Relaxed crystal structures

Sb3AsTe2 (C2/c), relaxed in r2SCAN+rVV10:
{"group": "C2/c", "cell": {"a": 7.619, "b": 12.934, "c": 7.373, "beta": 109.43}, "sites": [["Sb", "4c", 0.25, 0.25, 0], ["Sb", "8f", 0.223, 0.0747, 0.4944], ["As", "4e", 0, 0.9145, 0.25], ["Te", "4e", 0, 0.2536, 0.25], ["Te", "4e", 0, 0.5823, 0.25]]}

Bi3PTe2 (C2/c), relaxed in r2SCAN+rVV10:
{"group": "C2/c", "cell": {"a": 8.402, "b": 12.709, "c": 7.078, "beta": 107.07}, "sites": [["Bi", "4c", 0.25, 0.25, 0], ["Bi", "8f", 0.2142, 0.0686, 0.4956], ["P", "4e", 0, 0.9181, 0.25], ["Te", "4e", 0, 0.2474, 0.25], ["Te", "4e", 0, 0.5858, 0.25]]}

Bi3AsSe2 (C2/c), relaxed in r2SCAN+rVV10:
{"group": "C2/c", "cell": {"a": 8.134, "b": 12.231, "c": 6.903, "beta": 106.93}, "sites": [["Bi", "4c", 0.25, 0.25, 0], ["Bi", "8f", 0.2342, 0.0779, 0.4965], ["As", "4e", 0, 0.9174, 0.25], ["Se", "4e", 0, 0.2428, 0.25], ["Se", "4e", 0, 0.5867, 0.25]]}

Bi3AsSe2 (C2/c), relaxed in PBEsol:
{"group": "C2/c", "cell": {"a": 8.068, "b": 12.145, "c": 6.89, "beta": 107.19}, "sites": [["Bi", "4c", 0.25, 0.25, 0], ["Bi", "8f", 0.2372, 0.0786, 0.4972], ["As", "4e", 0, 0.916, 0.25], ["Se", "4e", 0, 0.2477, 0.25], ["Se", "4e", 0, 0.5841, 0.25]]}

Bi3PS2 (C2/c), relaxed in r2SCAN+rVV10:
{"group": "C2/c", "cell": {"a": 7.915, "b": 12.408, "c": 6.503, "beta": 109.21}, "sites": [["Bi", "4c", 0.25, 0.25, 0], ["Bi", "8f", 0.2342, 0.0779, 0.5053], ["P", "4e", 0, 0.9223, 0.25], ["S", "4e", 0, 0.2276, 0.25], ["S", "4e", 0, 0.5959, 0.25]]}
